Relaxed structures: Fm-3m LiCl(100) on Ia-3 Lu2O3(100)

8 cells of LiCl(100) on 1 of Lu2O3(100), with [010] along [001]; the film is strained by +0.7% and +0.7% in the plane and −0.3% along its normal. The learned potential PET-MAD placed the film on the substrate, for up to three pairs of terminations. DFT then relaxed up to 6 Å on each side of the interface, with the rest of the substrate held and the rest of the film rigid, and the same atoms of each slab alone.

The interface (64 Cl, 64 Li, 64 Lu and 96 O atoms), relaxed in r2SCAN+rVV10:
288
Lattice="10.2395 0 0 0 10.2395 0 0 0 56" pbc="T T F"
O 6.517 3.846 7.014
O 8.832 6.405 7.011
Lu 5.659 2.553 8.247
Lu 7.676 5.127 8.153
Lu 9.704 7.688 8.25
Lu 2.559 0.004 8.64
O 3.798 1.747 9.035
O 1.325 8.504 9.034
O 6.686 1.093 9.323
O 9.054 3.707 9.307
O 6.299 6.54 9.304
O 8.674 9.147 9.321
O 1.27 1.055 9.814
O 3.849 9.192 9.815
O 6.228 3.75 9.853
O 9.127 6.491 9.851
Lu 7.818 2.479 10.546
Lu 7.538 7.766 10.544
Lu 5.226 0.359 10.655
Lu 2.593 2.447 10.741
Lu 2.527 7.798 10.741
Lu 10.132 9.886 10.655
Lu 9.99 4.841 10.772
Lu 5.369 5.402 10.772
O 9.189 1.201 11.737
O 3.978 3.891 11.692
O 1.143 6.353 11.691
O 6.17 9.043 11.738
O 3.575 1.12 12.02
O 1.203 3.571 11.988
O 3.92 6.671 11.987
O 1.545 9.122 12.02
O 8.62 3.979 12.102
O 6.742 6.266 12.1
O 6.389 1.565 12.167
O 8.974 8.679 12.167
Lu 7.679 0.001 12.949
Lu 2.561 5.123 12.879
Lu 4.814 2.562 13.258
Lu 9.9 2.554 13.267
Lu 0.304 7.681 13.259
Lu 5.458 7.688 13.265
Lu 2.559 0 13.613
Lu 7.678 5.121 13.653
O 1.23 1.562 14.401
O 6.349 3.558 14.401
O 9.01 6.682 14.401
O 3.89 8.678 14.401
O 8.678 1.11 14.521
O 3.558 4.01 14.521
O 1.562 6.229 14.521
O 6.682 9.13 14.521
O 4.01 1.23 14.854
O 9.13 3.89 14.854
O 6.229 6.349 14.854
O 1.11 9.01 14.854
Lu 0 0.339 15.851
Lu 2.56 2.56 15.851
Lu 7.68 2.56 15.851
Lu 5.12 4.78 15.851
Lu 0 5.459 15.851
Lu 2.56 7.68 15.851
Lu 7.68 7.68 15.851
Lu 5.12 9.9 15.851
O 6.229 1.23 16.849
O 1.11 3.89 16.849
O 4.01 6.349 16.849
O 9.13 9.01 16.849
O 1.562 1.11 17.182
O 6.682 4.01 17.182
O 8.678 6.229 17.182
O 3.558 9.13 17.182
O 9.01 1.562 17.302
O 3.89 3.558 17.302
O 1.23 6.682 17.302
O 6.349 8.678 17.302
Lu 7.68 0 18.072
Lu 2.56 5.12 18.072
Lu 0.339 2.56 18.411
Lu 5.459 2.56 18.411
Lu 4.78 7.68 18.411
Lu 9.9 7.68 18.411
Lu 2.56 0 18.751
Lu 7.68 5.12 18.751
O 3.89 1.562 19.521
O 9.01 3.558 19.521
O 6.349 6.682 19.521
O 1.23 8.678 19.521
O 6.682 1.11 19.641
O 1.562 4.01 19.641
O 3.558 6.229 19.641
O 8.678 9.13 19.641
O 1.11 1.23 19.973
O 6.229 3.89 19.973
O 9.13 6.349 19.973
O 4.01 9.01 19.973
Lu 5.12 0.339 20.971
Lu 2.56 2.56 20.971
Lu 7.68 2.56 20.971
Lu 0 4.78 20.971
Lu 5.12 5.459 20.971
Lu 2.56 7.68 20.971
Lu 7.68 7.68 20.971
Lu 0 9.9 20.971
O 9.13 1.23 21.969
O 4.01 3.89 21.969
O 1.11 6.349 21.969
O 6.229 9.01 21.969
O 3.558 1.11 22.301
O 8.678 4.01 22.301
O 6.682 6.229 22.301
O 1.562 9.13 22.301
O 6.349 1.562 22.422
O 1.23 3.558 22.422
O 3.89 6.682 22.422
O 9.01 8.678 22.422
Lu 2.558 5.124 23.14
Lu 7.68 -0.001 23.173
Lu 4.78 2.542 23.538
Lu 9.919 2.561 23.537
Lu 0.343 7.693 23.537
Lu 5.431 7.679 23.543
Lu 7.68 5.109 23.935
Lu 2.561 10.238 23.866
O 1.252 1.571 24.622
O 3.872 8.689 24.631
O 8.7 1.105 24.744
O 3.514 3.994 24.694
O 1.603 6.25 24.689
O 6.656 9.136 24.746
O 6.335 3.554 24.815
O 9.034 6.653 24.794
O 1.075 9.04 25.045
O 4.044 1.214 25.067
O 9.098 3.875 25.116
O 6.262 6.345 25.108
Lu 4.91 4.814 25.992
Lu 0.223 5.412 26
Lu 7.652 7.841 26.015
Lu 0.074 0.348 26.135
Lu 7.739 2.376 26.056
Lu 2.617 2.501 26.143
Lu 5.056 9.905 26.14
Lu 2.457 7.769 26.182
O 3.952 6.412 26.921
O 8.967 9.171 26.927
O 6.432 1.031 27.007
O 1.11 3.809 27.019
O 1.586 1.134 27.4
O 3.994 3.602 27.446
O 1.167 6.588 27.429
O 3.596 9.079 27.428
O 9.033 1.641 27.635
O 6.416 8.51 27.649
Lu 7.732 10.2 28.238
Lu 2.582 5.173 28.326
Lu 4.65 7.708 28.543
Lu 0.6 2.451 28.624
Li 3.767 2.793 29.183
O 2.075 3.533 29.548
O 3.881 6.145 29.587
Cl 8.928 8.725 30.408
Cl 6.932 1.061 30.643
Cl 9.259 3.575 30.8
Cl 1.254 0.763 30.863
Li 1.907 8.672 31.038
Cl 4.374 8.945 30.974
Cl 6.836 6.146 31.108
Li 6.855 3.547 31.249
Li 4.433 5.814 31.216
Li 9.244 6.214 31.151
Cl 1.328 6.338 31.196
Li 9.211 0.86 31.334
Li 1.98 3.928 31.265
Li 6.734 8.67 31.34
Cl 4.501 3.442 31.371
Li 1.729 1.025 33.455
Cl 1.624 3.566 33.638
Li 1.631 6.218 33.61
Cl 1.628 8.758 33.635
Li 4.205 8.76 33.625
Cl 9.283 0.991 33.667
Li 4.253 3.455 33.717
Cl 6.888 3.553 33.718
Li 9.376 3.593 33.685
Li 6.756 6.122 33.652
Cl 4.207 6.191 33.664
Cl 9.283 6.182 33.703
Cl 6.817 8.745 33.68
Cl 4.221 0.986 33.772
Li 6.672 1.039 33.763
Li 9.369 8.697 33.827
Cl 1.654 1.027 36.222
Li 4.214 1.027 36.222
Cl 6.774 1.027 36.222
Li 9.334 1.027 36.222
Li 1.654 3.587 36.222
Cl 4.214 3.587 36.222
Li 6.774 3.587 36.222
Cl 9.334 3.587 36.222
Cl 1.654 6.147 36.222
Li 4.214 6.147 36.222
Cl 6.774 6.147 36.222
Li 9.334 6.147 36.222
Li 1.654 8.707 36.222
Cl 4.214 8.707 36.222
Li 6.774 8.707 36.222
Cl 9.334 8.707 36.222
Li 1.654 1.027 38.756
Cl 4.214 1.027 38.756
Li 6.774 1.027 38.756
Cl 9.334 1.027 38.756
Cl 1.654 3.587 38.756
Li 4.214 3.587 38.756
Cl 6.774 3.587 38.756
Li 9.334 3.587 38.756
Li 1.654 6.147 38.756
Cl 4.214 6.147 38.756
Li 6.774 6.147 38.756
Cl 9.334 6.147 38.756
Cl 1.654 8.707 38.756
Li 4.214 8.707 38.756
Cl 6.774 8.707 38.756
Li 9.334 8.707 38.756
Cl 1.654 1.027 41.29
Li 4.214 1.027 41.29
Cl 6.774 1.027 41.29
Li 9.334 1.027 41.29
Li 1.654 3.587 41.29
Cl 4.214 3.587 41.29
Li 6.774 3.587 41.29
Cl 9.334 3.587 41.29
Cl 1.654 6.147 41.29
Li 4.214 6.147 41.29
Cl 6.774 6.147 41.29
Li 9.334 6.147 41.29
Li 1.654 8.707 41.29
Cl 4.214 8.707 41.29
Li 6.774 8.707 41.29
Cl 9.334 8.707 41.29
Li 1.654 1.027 43.825
Cl 4.214 1.027 43.825
Li 6.774 1.027 43.825
Cl 9.334 1.027 43.825
Cl 1.654 3.587 43.825
Li 4.214 3.587 43.825
Cl 6.774 3.587 43.825
Li 9.334 3.587 43.825
Li 1.654 6.147 43.825
Cl 4.214 6.147 43.825
Li 6.774 6.147 43.825
Cl 9.334 6.147 43.825
Cl 1.654 8.707 43.825
Li 4.214 8.707 43.825
Cl 6.774 8.707 43.825
Li 9.334 8.707 43.825
Cl 1.654 1.026 46.331
Cl 6.773 1.026 46.331
Cl 4.213 3.586 46.331
Cl 9.333 3.586 46.331
Cl 1.654 6.145 46.331
Cl 6.773 6.145 46.331
Cl 4.213 8.705 46.331
Cl 9.333 8.705 46.331
Li 4.224 1.034 46.396
Li 9.344 1.034 46.396
Li 1.664 3.594 46.396
Li 6.784 3.594 46.396
Li 4.224 6.154 46.396
Li 9.344 6.154 46.396
Li 1.664 8.713 46.396
Li 6.784 8.713 46.396
Li 1.657 1.032 48.752
Li 6.777 1.032 48.752
Li 4.217 3.591 48.752
Li 9.337 3.591 48.752
Li 1.657 6.151 48.752
Li 6.777 6.151 48.752
Li 4.217 8.711 48.752
Li 9.337 8.711 48.752
Cl 4.217 1.027 48.926
Cl 9.337 1.027 48.926
Cl 1.657 3.587 48.926
Cl 6.777 3.587 48.926
Cl 4.217 6.146 48.926
Cl 9.337 6.146 48.926
Cl 1.657 8.706 48.926
Cl 6.777 8.706 48.926

The strained slab of Fm-3m LiCl(100) alone (64 Cl and 64 Li atoms), relaxed in r2SCAN+rVV10:
128
Lattice="10.2395 0 0 0 10.2395 0 0 0 32" pbc="T T F"
Cl 1.682 1.009 7.098
Cl 6.792 1.019 7.101
Cl 4.233 3.577 7.101
Cl 9.36 3.567 7.098
Cl 1.676 6.135 7.099
Cl 6.8 6.13 7.097
Cl 4.24 8.687 7.099
Cl 9.35 8.691 7.095
Li 4.232 1.025 7.276
Li 9.351 1.022 7.282
Li 1.675 3.58 7.277
Li 6.792 3.584 7.284
Li 4.235 6.142 7.283
Li 9.352 6.142 7.274
Li 1.673 8.695 7.279
Li 6.791 8.696 7.278
Li 1.675 1.014 9.617
Li 6.793 1.021 9.609
Li 4.237 3.577 9.622
Li 9.368 3.576 9.623
Li 1.676 6.136 9.614
Li 6.798 6.133 9.618
Li 4.243 8.693 9.622
Li 9.355 8.691 9.619
Cl 4.235 1.014 9.693
Cl 9.355 1.013 9.693
Cl 1.671 3.573 9.692
Cl 6.798 3.577 9.692
Cl 4.235 6.133 9.693
Cl 9.357 6.135 9.689
Cl 1.677 8.694 9.693
Cl 6.796 8.69 9.691
Cl 1.675 1.014 12.201
Li 4.235 1.014 12.201
Cl 6.795 1.014 12.201
Li 9.355 1.014 12.201
Li 1.675 3.574 12.201
Cl 4.235 3.574 12.201
Li 6.795 3.574 12.201
Cl 9.355 3.574 12.201
Cl 1.675 6.134 12.201
Li 4.235 6.134 12.201
Cl 6.795 6.134 12.201
Li 9.355 6.134 12.201
Li 1.675 8.694 12.201
Cl 4.235 8.694 12.201
Li 6.795 8.694 12.201
Cl 9.355 8.694 12.201
Li 1.675 1.014 14.735
Cl 4.235 1.014 14.735
Li 6.795 1.014 14.735
Cl 9.355 1.014 14.735
Cl 1.675 3.574 14.735
Li 4.235 3.574 14.735
Cl 6.795 3.574 14.735
Li 9.355 3.574 14.735
Li 1.675 6.134 14.735
Cl 4.235 6.134 14.735
Li 6.795 6.134 14.735
Cl 9.355 6.134 14.735
Cl 1.675 8.694 14.735
Li 4.235 8.694 14.735
Cl 6.795 8.694 14.735
Li 9.355 8.694 14.735
Cl 1.675 1.014 17.269
Li 4.235 1.014 17.269
Cl 6.795 1.014 17.269
Li 9.355 1.014 17.269
Li 1.675 3.574 17.269
Cl 4.235 3.574 17.269
Li 6.795 3.574 17.269
Cl 9.355 3.574 17.269
Cl 1.675 6.134 17.269
Li 4.235 6.134 17.269
Cl 6.795 6.134 17.269
Li 9.355 6.134 17.269
Li 1.675 8.694 17.269
Cl 4.235 8.694 17.269
Li 6.795 8.694 17.269
Cl 9.355 8.694 17.269
Li 1.675 1.014 19.804
Cl 4.235 1.014 19.804
Li 6.795 1.014 19.804
Cl 9.355 1.014 19.804
Cl 1.675 3.574 19.804
Li 4.235 3.574 19.804
Cl 6.795 3.574 19.804
Li 9.355 3.574 19.804
Li 1.675 6.134 19.804
Cl 4.235 6.134 19.804
Li 6.795 6.134 19.804
Cl 9.355 6.134 19.804
Cl 1.675 8.694 19.804
Li 4.235 8.694 19.804
Cl 6.795 8.694 19.804
Li 9.355 8.694 19.804
Cl 1.675 1.013 22.31
Cl 6.795 1.013 22.31
Cl 4.235 3.573 22.31
Cl 9.355 3.573 22.31
Cl 1.675 6.133 22.31
Cl 6.795 6.133 22.31
Cl 4.235 8.692 22.31
Cl 9.355 8.692 22.31
Li 4.246 1.021 22.375
Li 9.365 1.021 22.375
Li 1.686 3.581 22.375
Li 6.805 3.581 22.375
Li 4.246 6.141 22.375
Li 9.365 6.141 22.375
Li 1.686 8.701 22.375
Li 6.805 8.701 22.375
Li 1.679 1.019 24.731
Li 6.798 1.019 24.731
Li 4.238 3.579 24.731
Li 9.358 3.579 24.731
Li 1.679 6.139 24.731
Li 6.798 6.139 24.731
Li 4.238 8.698 24.731
Li 9.358 8.698 24.731
Cl 4.238 1.014 24.905
Cl 9.358 1.014 24.905
Cl 1.678 3.574 24.905
Cl 6.798 3.574 24.905
Cl 4.238 6.134 24.905
Cl 9.358 6.134 24.905
Cl 1.678 8.694 24.905
Cl 6.798 8.694 24.905
